Relaxed structures: P63mc MgTe(11-20) on P63mc ZnO(11-20)

1 cell of MgTe(11-20) on 2 of ZnO(11-20), with [1-100] along [1-101]; the film is strained by +4.5% and −4.9% in the plane and +0.5% along its normal. The learned potential PET-MAD placed the film on the substrate, for up to three pairs of terminations. DFT then relaxed up to 6 Å on each side of the interface, with the rest of the substrate held and the rest of the film rigid, and the same atoms of each slab alone.

The interface (16 Mg, 56 O, 16 Te and 56 Zn atoms), relaxed in r2SCAN+rVV10:
144
Lattice="5.2019 5.5981 0 -5.2019 5.5981 0 0 0 53.76" pbc="T T F"
O 0.642 4.628 7.355
O -1.96 6.578 7.353
O 3.242 6.578 7.353
O 0.642 10.227 7.355
Zn -0.137 0.711 7.598
Zn -2.737 4.895 7.601
Zn 2.465 4.895 7.601
Zn -0.137 6.309 7.598
Zn 0 3.692 8.922
Zn -2.601 7.509 8.923
Zn 2.601 7.509 8.923
Zn 0 9.29 8.922
O 0.631 1.843 8.974
O -1.97 3.761 8.973
O 3.232 3.761 8.973
O 0.631 7.442 8.974
Zn -0.009 0.916 10.604
Zn -2.609 4.683 10.606
O 0.618 4.651 10.572
Zn 2.592 4.683 10.606
O -1.984 6.548 10.571
Zn -0.009 6.514 10.604
O 3.218 6.548 10.571
O 0.618 10.249 10.572
O 0.627 1.866 12.193
O -1.973 3.732 12.193
Zn 0.002 3.732 12.193
O 3.228 3.732 12.193
Zn -2.599 7.464 12.193
O 0.627 7.464 12.193
Zn 2.603 7.464 12.193
Zn 0.002 9.33 12.193
Zn 0.002 0.933 13.809
Zn -2.599 4.665 13.809
O 0.627 4.665 13.809
Zn 2.603 4.665 13.809
O -1.974 6.531 13.809
Zn 0.002 6.531 13.809
O 3.228 6.531 13.809
O 0.627 10.263 13.809
O 0.627 1.866 15.425
O -1.973 3.732 15.425
Zn 0.002 3.732 15.425
O 3.228 3.732 15.425
Zn -2.599 7.464 15.425
O 0.627 7.464 15.425
Zn 2.603 7.464 15.425
Zn 0.002 9.33 15.425
Zn 0.002 0.933 17.041
Zn -2.599 4.665 17.041
O 0.627 4.665 17.041
Zn 2.603 4.665 17.041
O -1.974 6.531 17.041
Zn 0.002 6.531 17.041
O 3.228 6.531 17.041
O 0.627 10.263 17.041
O 0.627 1.866 18.657
O -1.973 3.732 18.657
Zn 0.002 3.732 18.657
O 3.228 3.732 18.657
Zn -2.599 7.464 18.657
O 0.627 7.464 18.657
Zn 2.603 7.464 18.657
Zn 0.002 9.33 18.657
Zn 0.002 0.933 20.273
Zn -2.599 4.665 20.273
O 0.627 4.665 20.273
Zn 2.603 4.665 20.273
O -1.974 6.531 20.273
Zn 0.002 6.531 20.273
O 3.228 6.531 20.273
O 0.627 10.263 20.273
O 0.627 1.866 21.89
O -1.973 3.732 21.89
Zn 0.002 3.732 21.89
O 3.228 3.732 21.89
Zn -2.599 7.464 21.89
O 0.627 7.464 21.89
Zn 2.603 7.464 21.89
Zn 0.002 9.33 21.89
Zn 0.014 0.934 23.493
Zn -2.592 4.641 23.53
Zn 2.585 4.628 23.521
O 0.612 4.667 23.516
O -1.978 6.507 23.503
Zn -0.007 6.526 23.502
O 3.239 6.488 23.453
O 0.637 10.268 23.483
O 0.651 1.939 25.041
Zn 2.534 7.464 24.959
Zn -2.584 7.439 25.103
O 0.583 7.486 25.114
Zn -0.022 9.354 25.083
O -2.006 3.714 25.197
O 3.202 3.713 25.161
Zn -0.016 3.785 25.174
O 3.244 6.384 26.503
O 0.651 10.399 26.598
Zn 0.004 1.031 26.661
Zn 2.46 4.605 26.773
Zn -2.599 4.694 26.846
O 0.524 4.788 26.772
O -1.961 6.547 26.8
Zn 0.025 6.673 26.879
Zn 2.744 7.674 27.699
O 0.428 2.168 28.146
Zn -2.935 7.552 28.097
Zn -0.146 9.528 28.128
O 0.865 7.877 28.17
O 3.148 3.639 28.389
O -2.06 3.716 28.524
Zn -0.099 3.982 28.556
Mg 1.816 8.581 29.959
Mg 3.021 4.1 30.318
Te -4.872 5.278 30.335
Te 0.784 5.658 30.359
Te -1.898 2.944 32.422
Te -2.421 7.83 32.456
Mg -0.81 5.505 32.597
Mg 0.226 1.173 32.663
Mg 2.799 3.768 34.799
Te 0.831 5.783 34.828
Mg 1.861 8.387 34.792
Te 0.086 10.591 34.812
Mg 0.139 0.964 37.1
Te -1.77 3.04 37.1
Mg -0.728 5.634 37.101
Te -2.582 7.759 37.1
Mg 2.74 3.763 39.389
Te 0.831 5.839 39.39
Mg 1.873 8.433 39.39
Te 0.019 10.558 39.39
Mg 0.139 0.964 41.679
Te -1.77 3.04 41.679
Mg -0.728 5.634 41.679
Te -2.582 7.759 41.679
Mg 2.767 3.709 44.042
Te 0.842 5.804 43.962
Mg 1.899 8.415 44.032
Te 0.037 10.583 43.973
Mg 0.168 1.554 45.717
Mg -1.291 5.562 45.709
Te -1.986 3.035 46.438
Te -2.53 7.879 46.419

The strained slab of P63mc MgTe(11-20) alone (16 Mg and 16 Te atoms), relaxed in r2SCAN+rVV10:
32
Lattice="5.2019 5.5981 0 -5.2019 5.5981 0 0 0 30.24" pbc="T T F"
Te 0.57 5.826 6.923
Te 0.03 10.672 6.952
Mg 2.729 4.36 7.669
Mg 1.254 8.351 7.673
Mg 0.136 0.922 9.314
Mg -0.77 5.602 9.314
Te -1.814 2.99 9.421
Te -2.598 7.797 9.422
Mg 2.712 3.772 11.734
Te 0.776 5.814 11.659
Mg 1.832 8.404 11.719
Te 0.012 10.558 11.671
Mg 0.123 0.935 13.979
Te -1.786 3.012 13.979
Mg -0.744 5.605 13.98
Te -2.598 7.731 13.979
Mg 2.724 3.735 16.268
Te 0.815 5.811 16.269
Mg 1.857 8.405 16.269
Te 0.003 10.53 16.269
Mg 0.123 0.935 18.558
Te -1.786 3.012 18.558
Mg -0.744 5.605 18.558
Te -2.598 7.731 18.558
Te 0.826 5.776 20.841
Mg 2.751 3.681 20.922
Mg 1.883 8.386 20.911
Te 0.02 10.555 20.852
Mg 0.152 1.526 22.596
Mg -1.307 5.534 22.588
Te -2.002 3.007 23.317
Te -2.546 7.851 23.298
